Relaxed point defects in SeIn4S4 (Cm)

Each is one defect in a periodic cell, named by the atoms that it adds and removes. Nearby atoms may have rearranged, and its site needn't be the most stable one. Unless it was free, the lattice is the bulk crystal's, which may come from another functional.

In in place of one S atom (In33S31Se8, charge -1), loosely relaxed in r2SCAN+rVV10:
72
Lattice="6.7263 -7.7016 0.0011 6.7263 7.7016 0.0011 -0.0573 0 17.2519" pbc="T T T"
Se 10.07 -1.917 0.004
Se 10.069 1.923 0.004
Se 6.717 -3.833 0.08
Se 0.015 0.004 0.099
Se 6.716 3.837 0.077
In 5.504 -5.772 1.821
In 4.357 0.001 1.815
In 8.949 0.002 1.845
In 5.504 5.775 1.821
In 8.99 -3.949 1.876
In 8.991 3.951 1.875
In 5.842 -2.231 2.093
In 5.842 2.234 2.091
In 1.723 0.001 2.339
S 11.178 0.001 3.077
S 4.395 -3.959 3.199
S 8.043 -1.954 3.191
S 8.042 1.957 3.192
S 4.395 3.961 3.198
S 7.608 -5.579 3.276
S 7.608 5.581 3.276
S 6.628 -3.828 6.109
S 3.282 -1.904 6.067
S 10.016 -1.918 6.094
S 6.618 -0.001 6.06
S 13.381 -0.002 6.074
S 3.282 1.901 6.067
S 10.015 1.915 6.094
S 6.628 3.825 6.109
In 5.522 -5.783 7.248
In 8.885 -3.854 7.231
In 8.864 -0.002 7.245
In 8.884 3.851 7.232
In 5.522 5.78 7.248
In 5.502 -1.91 7.278
In 2.146 -0.002 7.275
In 5.503 1.907 7.279
In 5.524 -5.783 10.029
In 8.881 -3.856 10.021
In 8.874 -0.002 10.038
In 8.882 3.853 10.021
In 5.524 5.78 10.029
In 5.516 -1.921 10.063
In 2.148 -0.001 10.064
In 5.516 1.917 10.063
S 6.649 -3.859 11.197
S 3.276 -1.935 11.21
S 10.012 -1.933 11.185
S 6.649 -0.002 11.227
S 13.362 -0.002 11.222
S 3.276 1.932 11.211
S 10.012 1.93 11.184
S 6.65 3.855 11.196
S 8.863 -3.771 14.112
S 5.542 -1.956 14.073
S 2.164 0.002 14.051
S 9.006 0 14.053
S 5.544 1.958 14.071
S 8.864 3.775 14.113
S 5.573 -5.769 14.275
S 5.571 5.772 14.276
In 4.43 0.002 15.183
In 7.864 -5.764 15.348
In 7.78 -1.841 15.323
In 7.782 1.843 15.323
In 7.863 5.768 15.346
In 4.374 -3.815 15.359
In 11.124 0.002 15.445
In 4.372 3.816 15.357
Se 6.786 0.002 17.049
Se 3.238 -2.007 17.075
Se 3.239 2.011 17.076

Se in place of one In atom (In31S32Se9, charge +1), loosely relaxed in r2SCAN+rVV10:
72
Lattice="6.7263 -7.7016 0.0011 6.7263 7.7016 0.0011 -0.0573 0 17.2519" pbc="T T T"
Se 6.47 0.017 0.036
In 5.668 5.792 1.831
In 5.64 -5.73 1.852
In 9.028 -3.83 1.88
In 5.683 -1.892 1.913
In 2.31 0.022 1.887
In 9.037 0.004 1.887
In 9.014 3.852 1.851
In 5.699 1.926 1.952
S 7.852 -5.756 3.035
S 11.274 0.022 3.045
S 4.521 3.881 3.039
S 7.876 5.785 3.03
S 4.483 -3.8 3.063
S 7.888 -1.918 3.092
S 4.497 0.01 3.098
S 7.913 1.93 3.104
S 3.292 1.914 5.878
S 6.597 -3.806 6.016
S 10.032 -1.92 5.951
S 6.707 -0.013 6.003
S 10.169 1.863 5.996
S 6.721 3.806 5.97
S 0.23 -0.082 6.347
S 3.14 -1.73 6.357
In 8.942 -3.953 7.04
In 5.412 1.896 7.053
In 8.946 -0.022 7.182
In 8.906 3.707 7.179
In 5.491 5.643 7.155
In 5.604 -5.713 7.295
In 5.625 -1.854 7.291
Se 1.811 -0.675 7.825
In 8.876 -3.856 9.844
In 5.577 1.87 9.85
In 5.521 5.662 9.929
In 8.951 -0.013 9.976
In 8.862 3.781 9.953
In 5.54 -5.708 10.061
In 5.628 -1.896 10.061
S 10.019 -1.973 11.116
S 6.664 3.793 11.138
S 6.738 -3.843 11.208
S 3.379 -2.079 11.185
S 13.253 -0.05 11.154
S 6.712 0.044 11.178
S 10.032 1.912 11.193
S 3.41 2.079 11.183
In 2.199 0.022 11.583
S 5.536 -5.746 14.103
S 8.884 -3.837 14.123
S 8.901 0.025 14.134
S 8.878 3.882 14.122
S 5.528 5.742 14.096
S 5.532 -1.89 14.16
S 2.139 0.02 14.157
S 5.525 1.899 14.158
In 4.381 -3.838 15.306
In 7.779 -1.902 15.313
In 11.149 -0.002 15.25
In 7.768 1.952 15.323
In 4.386 3.842 15.312
In 7.706 -5.677 15.379
In 4.437 0.006 15.422
In 7.696 5.727 15.383
Se 6.342 -3.842 17.214
Se 9.723 -1.933 17.224
Se 3.013 -1.843 17.165
Se 13.07 -0.009 17.151
Se 2.998 1.903 17.176
Se 9.742 1.966 17.229
Se 6.378 3.831 17.213

Se in place of one In atom (In31S32Se9, charge -1), loosely relaxed in r2SCAN+rVV10:
72
Lattice="6.7263 -7.7016 0.0011 6.7263 7.7016 0.0011 -0.0573 0 17.2519" pbc="T T T"
Se 6.54 -0.053 0.041
Se 3.149 1.88 0.038
Se 6.417 3.926 0.03
Se 3.038 -2.181 0.125
Se 13.262 0.064 0.061
In 8.865 -0.07 1.791
In 5.628 -5.819 1.941
In 8.951 -3.881 1.864
In 5.577 -1.933 1.894
In 2.191 -0.018 1.895
In 5.556 1.885 1.869
In 8.898 3.863 1.971
In 5.607 5.738 1.951
S 11.1 -0.034 3.03
S 7.806 1.895 3.047
S 7.828 -5.775 3.148
S 4.474 -3.901 3.091
S 7.803 -1.976 3.109
S 4.432 -0.021 3.11
S 4.437 3.802 3.11
S 7.779 5.824 3.213
S 6.711 -7.681 6.045
S 3.36 -1.918 6.033
S 10.092 1.921 6.048
S 6.722 -3.849 6.057
S 10.076 -1.927 6.053
S 6.723 0.016 6.054
S 3.364 1.936 6.057
S 6.716 3.85 6.064
In 5.594 -5.767 7.24
In 8.955 -3.849 7.234
In 5.594 -1.916 7.205
In 2.228 0.007 7.202
In 8.959 0.003 7.229
In 8.967 3.854 7.208
In 5.591 5.792 7.212
In 5.591 1.928 7.252
In 5.592 -5.762 10.034
In 8.951 -3.844 10.029
In 5.59 -1.903 9.988
In 2.235 0.014 9.993
In 8.954 0.002 10.021
In 5.591 1.948 10.047
In 8.972 3.86 9.991
In 5.601 5.801 9.997
S 6.706 -3.816 11.193
S 3.36 -1.913 11.159
S 10.097 -1.922 11.181
S 0.009 0.014 11.188
S 6.715 0.006 11.184
S 3.345 1.93 11.2
S 10.077 1.932 11.188
S 6.744 3.892 11.15
S 5.67 2.208 13.966
S 8.849 -0.107 14.064
S 8.944 3.849 14.101
S 5.558 -5.766 14.166
S 8.803 -3.862 14.204
S 5.333 -1.81 14.243
S 5.48 5.874 14.204
S 2.194 -0.139 14.252
In 7.759 1.881 15.156
In 4.401 3.831 15.29
In 4.354 -3.901 15.441
In 7.709 -1.903 15.439
Se 4.174 -0.23 15.447
In 11.049 0.062 15.384
In 7.699 5.613 15.416
In 7.749 -5.802 15.463
Se 9.75 1.808 17.107
Se 6.47 -3.856 17.249
Se 9.796 -1.984 17.238

S in place of one In atom (In31S33Se8, charge +1), loosely relaxed in r2SCAN+rVV10:
72
Lattice="6.7263 -7.7016 0.0011 6.7263 7.7016 0.0011 -0.0573 0 17.2519" pbc="T T T"
Se 6.438 -0.003 0.048
In 5.631 -5.763 1.906
In 8.985 -3.837 1.858
In 5.655 -1.916 1.926
In 2.282 -0.004 1.896
In 8.979 -0.002 1.85
In 5.655 1.911 1.924
In 8.987 3.834 1.858
In 5.63 5.759 1.906
S 11.189 -0.002 3.036
S 7.859 -5.766 3.052
S 4.456 -3.822 3.083
S 7.865 -1.922 3.087
S 4.47 -0.003 3.101
S 7.865 1.921 3.086
S 4.455 3.817 3.081
S 7.857 5.761 3.053
S 6.716 -3.869 5.943
S 13.408 0.003 5.915
S 6.714 3.874 5.945
S 10.043 -2.041 6.04
S 6.742 0.003 5.99
S 10.046 2.047 6.037
S 3.305 -1.596 6.288
S 3.307 1.599 6.289
In 5.635 -5.861 7.084
In 8.996 0.005 7.135
In 5.634 5.867 7.085
In 8.857 -3.905 7.249
In 5.702 -1.942 7.184
In 5.702 1.947 7.186
In 8.857 3.909 7.249
S 3.024 0.002 7.603
In 5.566 -5.713 9.868
In 8.964 0 9.932
In 5.568 5.718 9.868
In 8.876 -3.852 10.02
In 5.627 -1.893 9.963
In 5.628 1.897 9.965
In 8.877 3.858 10.018
S 10.068 -1.931 11.105
S 10.065 1.933 11.102
S 6.667 -3.856 11.182
S 3.436 -2.044 11.224
S 6.74 0.001 11.165
S 13.219 0.002 11.176
S 3.437 2.053 11.23
S 6.669 3.861 11.183
In 2.157 0.003 11.581
S 5.502 -5.748 14.104
S 8.853 -3.881 14.122
S 8.889 -0.004 14.111
S 8.851 3.869 14.126
S 5.502 5.745 14.104
S 5.499 -1.901 14.175
S 2.105 -0.004 14.163
S 5.499 1.897 14.174
In 4.353 -3.854 15.322
In 7.753 -1.927 15.289
In 11.128 -0.002 15.253
In 7.752 1.915 15.293
In 4.353 3.851 15.322
In 7.663 -5.712 15.402
In 4.397 -0.001 15.432
In 7.662 5.703 15.401
Se 6.317 -3.88 17.246
Se 9.671 -1.974 17.197
Se 2.981 -1.87 17.177
Se 13.027 -0.001 17.18
Se 2.981 1.86 17.18
Se 9.67 1.964 17.2
Se 6.316 3.875 17.248

S in place of one In atom (In31S33Se8, charge -1), loosely relaxed in r2SCAN+rVV10:
72
Lattice="6.7263 -7.7016 0.0011 6.7263 7.7016 0.0011 -0.0573 0 17.2519" pbc="T T T"
Se 9.985 -1.961 0.038
Se 6.534 0.032 0.023
Se 6.673 3.989 0.025
Se 13.264 0.175 0.085
In 5.638 -2.053 1.778
In 5.515 1.887 1.779
In 8.958 3.74 1.791
In 5.61 5.788 1.772
In 8.976 0.053 1.898
In 8.942 -3.833 1.963
S 2.414 -0.397 1.999
In 5.841 -5.895 2.18
S 4.452 -3.959 2.995
S 4.222 -0.222 2.998
S 8.069 5.854 3.045
S 7.806 -1.814 3.085
S 11.21 -0.097 3.144
S 7.707 1.927 3.107
S 4.543 3.842 3.061
S 7.863 -5.473 3.415
S 6.667 -7.644 6.048
S 6.633 -3.758 6.099
S 3.31 -1.89 6.097
S 10.021 -1.897 6.052
S 6.631 0.049 6.062
S 3.317 1.966 6.065
S 10.016 1.964 6.051
S 6.676 3.92 6.057
In 5.53 -5.718 7.219
In 8.887 -3.816 7.225
In 2.172 0.048 7.23
In 8.885 0.033 7.207
In 5.544 1.993 7.238
In 5.531 5.84 7.224
In 5.528 -1.857 7.301
In 8.901 3.885 7.251
In 5.536 -5.738 10.007
In 8.896 -3.828 10.016
In 2.166 0.031 10.021
In 8.891 0.025 10.001
In 5.541 1.974 10.027
In 8.894 3.879 10.04
In 5.53 5.827 10.012
In 5.532 -1.865 10.08
S 6.657 -7.659 11.193
S 6.661 -3.82 11.195
S 3.282 -1.891 11.213
S 10.021 -1.897 11.178
S 6.68 0.066 11.214
S 10.029 1.94 11.178
S 3.303 1.951 11.19
S 6.651 3.907 11.192
S 8.87 3.7 14.022
S 8.901 -3.958 14.149
S 5.573 -1.879 14.083
S 5.513 -5.796 14.199
S 8.953 -0.153 14.193
S 2.147 -0.074 14.184
S 5.552 1.908 14.193
S 5.515 5.732 14.241
In 4.406 -3.816 15.244
In 7.807 1.786 15.304
In 7.824 5.604 15.273
In 7.77 -5.854 15.398
In 7.767 -2.059 15.356
In 4.401 -0.03 15.412
In 11.173 -0.038 15.482
In 4.371 3.778 15.469
Se 3.317 -2.231 17.047
Se 6.704 -3.792 17.239
Se 9.745 1.812 17.229
Se 3.273 1.936 17.205

S in place of one In atom (In31S33Se8, charge -3), loosely relaxed in r2SCAN+rVV10:
72
Lattice="6.7263 -7.7016 0.0011 6.7263 7.7016 0.0011 -0.0573 0 17.2519" pbc="T T T"
Se 3.231 -1.909 0.015
Se 13.341 -0.031 0.042
Se 3.213 1.895 0.034
Se 10.017 1.949 0.009
Se 6.633 -3.842 0.052
Se 6.636 -0.021 0.087
Se 6.641 3.771 0.055
In 5.593 -5.779 1.945
In 8.969 -3.862 1.93
In 8.964 3.837 1.925
In 5.617 5.777 1.941
In 5.632 -1.935 1.954
In 2.243 -0.005 1.954
In 8.944 -0.021 1.954
In 5.638 1.928 1.97
S 7.826 -5.781 3.121
S 4.472 -3.851 3.121
S 4.493 -0.004 3.116
S 11.179 -0.009 3.128
S 4.485 3.869 3.121
S 7.847 5.762 3.124
S 7.845 -1.961 3.161
S 7.857 1.925 3.16
S 13.298 -0.073 5.727
S 3.469 1.992 5.658
S 3.356 -1.889 5.94
S 6.721 -0.045 6.01
S 10.059 1.887 6.025
S 6.73 3.824 6.032
S 6.729 -3.947 6.076
S 10.004 -2 6.065
In 5.68 -5.972 7.142
In 5.487 -1.979 7.08
In 5.459 1.879 7.056
In 9.027 3.94 7.063
In 5.595 5.824 7.057
In 9.002 -4.16 7.15
In 8.948 -0.033 7.171
S 1.76 0.701 8.049
In 8.912 3.869 9.849
In 5.521 -5.837 9.916
In 8.963 -3.859 9.913
In 5.555 -1.923 9.866
In 5.502 1.914 9.868
In 5.553 5.825 9.87
In 8.909 0.029 9.957
In 2.1 0.132 10.319
S 6.664 3.856 11.031
S 6.676 -3.876 11.055
S 3.312 -1.911 11.102
S 10.052 -1.896 11.123
S 6.65 0.004 11.103
S 10.003 1.973 11.147
S 13.247 -0.022 11.315
S 3.405 2.045 11.303
S 5.515 -5.786 14.218
S 8.857 -3.865 14.182
S 5.509 -1.941 14.237
S 2.148 0.008 14.189
S 8.85 0.008 14.206
S 5.499 1.917 14.241
S 8.858 3.869 14.191
S 5.516 5.765 14.223
In 7.756 -5.778 15.413
In 4.366 -3.871 15.426
In 7.764 -1.943 15.424
In 4.379 -0.013 15.437
In 11.096 -0.006 15.41
In 7.752 1.947 15.427
In 4.361 3.855 15.422
In 7.762 5.794 15.408
Se 9.925 -1.972 17.252
